Relaxed structures from a DFT study of an O vacancy in amorphous InGaZnO4 of low density (5.53 g/cm³)

They can include metastable forms and reference structures, such as a clean host or a free molecule. Learned potentials proposed many of the starting structures, and made any amorphous part.

A periodic cell (Ga24In24O95Zn24), relaxed in r2SCAN:
167
Lattice="13.157 0 0 0 13.157 0 0 0 13.157" pbc="T T T"
O 0.28 9.631 0.034
O 10.476 9.824 0.139
O 8.794 4.925 0.363
In 4.878 8.502 0.45
Zn 3.612 12.907 0.37
Zn 0.393 13.085 0.362
O 6.491 1.676 0.604
O 2.594 4.792 0.591
Ga 9.534 13.126 0.633
O 3.385 1.647 0.68
Zn 4.992 2.844 0.661
In 7.951 3.091 0.719
In 2.235 10.225 0.816
O 10.796 6.913 0.906
Zn 9.441 8.364 1.038
Ga 12.03 10.232 1.11
In 6.912 6.212 1.171
In 6.406 11.55 1.216
O 3.158 8.48 1.536
O 4.024 11.436 1.549
O 12.41 11.986 1.528
O 0.701 6.382 1.595
O 5.926 4.375 1.664
In 10.528 4.824 1.668
Ga 0.076 2.461 1.802
O 11.535 2.953 1.995
O 5.887 7.836 2.241
O 0.98 0.91 2.342
Ga 1.977 5.291 2.318
Zn 12.292 7.208 2.336
O 9.775 0.266 2.364
Zn 2.677 1.936 2.489
O 11.853 9.108 2.601
O 1.388 3.524 2.706
O 8.913 3.536 2.694
O 8.204 6.346 2.744
O 1.367 10.635 2.676
O 8.952 9.056 2.836
Zn 10.182 2.052 3.005
O 4.291 2.768 3.225
Ga 4.924 4.506 3.236
O 3.562 5.766 3.175
O 11.515 5.63 3.347
In 4.003 7.975 3.383
Zn 3.633 11.844 3.424
In 0.289 12.331 3.376
In 7.437 8.039 3.829
Ga 10.485 9.379 3.828
Ga 6.593 12.209 3.829
O 4.954 0.016 4.049
In 8.167 4.944 4.224
O 2 7.94 4.173
Zn 9.937 12.713 4.171
Ga 1.799 9.792 4.255
O 3.654 10.042 4.303
O 2.128 12.524 4.494
Ga 4.641 1.695 4.72
O 5.967 4.959 4.702
O 10.161 10.923 4.747
O 7.953 13.11 4.706
Zn 1.51 3.261 4.839
Ga 12.314 4.82 4.785
O 10.197 1.562 4.88
O 1.046 5.195 4.901
O 5.577 8.159 4.901
O 12.102 12.985 4.853
O 12.733 2.983 5.087
O 6.509 10.997 5.242
O 11.012 8.393 5.308
O 0.46 10.377 5.321
O 2.865 1.994 5.391
O 8.227 6.804 5.402
In 8.271 1.769 5.65
Ga 1.848 6.75 5.556
O 6.039 2.181 5.747
Zn 5.016 9.93 5.694
Ga 11.861 1.488 5.82
Zn 5.375 6.519 5.814
O 8.339 3.816 5.923
Ga 2.188 0.354 6.004
Zn 12.68 8.929 6.134
O 11.52 5.54 6.261
O 3.486 6.415 6.328
Zn 12.855 11.854 6.341
In 9.976 6.997 6.498
Zn 10.062 10.416 6.561
Zn 7.158 12.208 6.633
O 0.661 7.533 6.707
In 6.441 3.926 6.813
O 0.552 0.389 6.875
O 8.172 0.811 7.475
O 11.878 10.555 7.529
O 11.239 1.594 7.561
O 5.909 5.832 7.624
O 4.501 10.283 7.562
O 3.075 13.155 7.605
O 9.605 8.824 7.708
O 8.568 11.249 7.678
In 12.982 5.926 7.778
O 6.856 8.526 8.04
O 5.956 12.792 8.142
O 8.928 5.969 8.188
Ga 4.323 11.996 8.288
In 3.605 6.05 8.364
Ga 7.292 6.745 8.5
Zn 9.368 12.911 8.486
O 6.611 2.976 8.616
O 11.491 7.16 8.573
Ga 8.235 9.707 8.618
O 0.72 2.663 8.697
O 1.598 5.636 8.68
Ga 12.023 2.71 8.759
Ga 5.222 9.127 8.787
In 1.486 0.762 8.898
Ga 6.872 1.13 8.875
O 11.714 4.526 8.908
Zn 11.189 8.996 8.875
Ga 10.439 5.786 9.243
Zn 12.26 11.534 9.225
O 3.862 4.287 9.377
O 3.995 7.881 9.39
Zn 1.876 3.954 9.589
O 0.669 12.303 9.834
O 10.576 12.322 9.805
O 3.735 11.757 10.056
O 8.229 0.616 10.205
O 6.067 9.913 10.193
O 7.118 6.931 10.322
In 5.507 3.491 10.361
O 8.841 9.7 10.394
O 5.719 1.372 10.485
O 11.552 2.274 10.522
O 1.473 9.333 10.541
O 11.81 9.862 10.494
O 2.599 1.449 10.63
Zn 4.138 0.365 10.842
Ga 2.932 8.27 10.891
Zn 1.931 11.306 10.863
O 10.037 6.072 11.002
In 10.159 0.93 11.057
O 1.083 4.085 11.412
In 7.307 8.774 11.48
Ga 13.099 8.981 11.499
Zn 4.982 10.856 11.491
In 10.189 10.891 11.507
In 8.099 5.637 11.632
O 7.101 3.876 11.651
O 2.683 6.644 11.726
O 12.751 7.183 11.7
Zn 12.475 3.222 11.878
In 7.047 0.623 12.022
O 4.269 3.721 12.126
O 3.655 9.481 12.118
In 2.308 2.65 12.32
Ga 11.23 6.365 12.36
O 5.229 12.572 12.396
O 10.79 12.653 12.495
Ga 3.895 5.487 12.592
In 0.913 5.808 12.69
O 9.127 1.608 12.849
O 1.926 12.05 12.774
O 5.341 6.562 12.871
O 11.988 4.771 12.953
O 8.064 7.51 12.963
O 6.293 9.895 13.012
O 0.35 1.954 13.136
O 8.05 12.197 13.107

A periodic cell (Ga24In24O95Zn24), relaxed in HSE06:
167
Lattice="13.157 0 0 0 13.157 0 0 0 13.157" pbc="T T T"
O 0.283 9.647 0.038
O 10.481 9.826 0.14
O 8.819 4.914 0.348
Zn 3.626 12.917 0.374
Zn 0.42 13.095 0.376
In 4.861 8.507 0.454
O 6.497 1.719 0.573
Zn 4.996 2.873 0.63
O 2.6 4.803 0.579
Ga 9.496 13.123 0.63
O 3.39 1.666 0.666
In 7.97 3.098 0.687
In 2.229 10.245 0.838
O 10.793 6.892 0.894
Zn 9.451 8.356 1.035
Ga 12.033 10.242 1.113
In 6.88 6.215 1.154
In 6.406 11.51 1.261
O 12.429 11.99 1.529
O 0.711 6.385 1.576
O 3.162 8.519 1.554
O 4.025 11.452 1.559
O 5.896 4.398 1.654
In 10.534 4.814 1.663
Ga 0.079 2.476 1.794
O 11.537 2.954 1.988
O 5.869 7.831 2.235
O 9.783 0.26 2.349
O 0.985 0.929 2.337
Ga 1.986 5.299 2.295
Zn 12.291 7.202 2.311
Zn 2.683 1.973 2.466
O 11.834 9.106 2.591
O 1.383 3.543 2.699
O 8.911 3.539 2.672
O 8.16 6.316 2.724
O 1.362 10.649 2.692
O 8.944 9.027 2.845
Zn 10.171 2.048 2.987
Ga 4.914 4.522 3.231
O 3.552 5.78 3.171
O 4.273 2.795 3.255
O 11.524 5.623 3.333
In 4.002 7.987 3.385
Zn 3.638 11.852 3.44
In 0.301 12.36 3.372
In 7.43 8 3.805
Ga 10.475 9.383 3.823
Ga 6.569 12.233 3.856
O 4.943 0.049 4.048
In 8.146 4.921 4.202
O 2.021 7.95 4.196
Zn 9.901 12.709 4.154
Ga 1.811 9.803 4.261
O 3.66 10.046 4.308
O 2.124 12.529 4.503
Ga 4.629 1.718 4.739
O 5.967 4.96 4.689
O 10.163 10.928 4.739
O 7.942 13.132 4.691
Ga 12.313 4.835 4.784
O 10.178 1.552 4.865
Zn 1.498 3.269 4.852
O 1.039 5.198 4.937
O 5.589 8.151 4.888
O 12.134 13.005 4.854
O 12.716 2.998 5.077
O 10.997 8.417 5.317
O 0.482 10.364 5.343
O 6.474 11.041 5.273
O 2.852 1.995 5.407
O 8.249 6.783 5.361
Ga 1.86 6.75 5.565
In 8.271 1.755 5.672
Zn 5.021 9.917 5.699
Ga 11.834 1.505 5.792
O 6.027 2.193 5.767
Zn 5.38 6.51 5.81
O 8.326 3.798 5.895
Ga 2.195 0.349 6.017
Zn 12.693 8.91 6.109
O 11.518 5.575 6.25
O 3.497 6.423 6.34
Zn 12.873 11.85 6.333
In 9.964 6.996 6.476
Zn 10.079 10.399 6.556
O 0.668 7.525 6.71
Zn 7.144 12.201 6.674
In 6.458 3.921 6.821
O 0.584 0.351 6.91
O 8.161 0.793 7.487
O 11.254 1.611 7.532
O 11.878 10.565 7.541
O 5.942 5.821 7.613
O 4.517 10.269 7.576
O 3.098 13.154 7.609
O 9.632 8.802 7.716
O 8.569 11.214 7.679
In 12.979 5.926 7.768
O 6.87 8.519 8.068
O 8.95 5.986 8.18
O 5.953 12.788 8.184
Ga 4.324 11.981 8.292
In 3.591 6.049 8.363
Ga 7.305 6.735 8.508
Zn 9.312 12.857 8.529
O 6.623 2.979 8.619
O 1.6 5.592 8.626
O 11.536 7.151 8.622
Ga 8.267 9.674 8.625
O 0.713 2.628 8.727
Ga 12.022 2.699 8.755
Zn 11.253 8.995 8.842
Ga 5.228 9.111 8.801
In 1.499 0.742 8.899
Ga 6.869 1.136 8.891
O 11.71 4.515 8.871
Ga 10.457 5.784 9.234
Zn 12.258 11.547 9.235
O 3.883 4.301 9.367
O 3.986 7.87 9.384
Zn 1.883 3.936 9.571
O 10.571 12.319 9.822
O 0.667 12.311 9.851
O 3.727 11.752 10.051
O 8.22 0.604 10.223
O 6.035 9.876 10.23
O 7.149 6.933 10.325
In 5.517 3.505 10.354
O 8.815 9.716 10.414
O 5.728 1.397 10.492
O 11.518 2.278 10.517
O 11.818 9.852 10.5
O 2.607 1.447 10.622
O 1.472 9.327 10.55
Zn 4.151 0.367 10.815
Ga 2.932 8.27 10.89
Zn 1.93 11.304 10.867
O 10.056 6.042 10.997
In 10.149 0.921 11.065
O 1.1 4.078 11.408
In 7.295 8.771 11.492
Ga 13.106 8.978 11.512
Zn 4.965 10.854 11.504
In 10.209 10.865 11.498
O 7.088 3.927 11.642
In 8.125 5.65 11.635
O 2.673 6.643 11.713
O 12.759 7.185 11.727
Zn 12.488 3.209 11.862
In 7.022 0.611 12.031
O 4.261 3.737 12.101
O 3.647 9.469 12.124
In 2.317 2.643 12.3
Ga 11.242 6.346 12.355
O 5.204 12.586 12.366
O 10.73 12.629 12.491
Ga 3.888 5.495 12.572
In 0.917 5.797 12.68
O 9.124 1.604 12.844
O 1.938 12.048 12.788
O 12.01 4.763 12.944
O 5.317 6.583 12.869
O 8.051 7.503 12.963
O 6.287 9.886 13.038
O 0.366 1.961 13.136
O 7.989 12.221 13.154
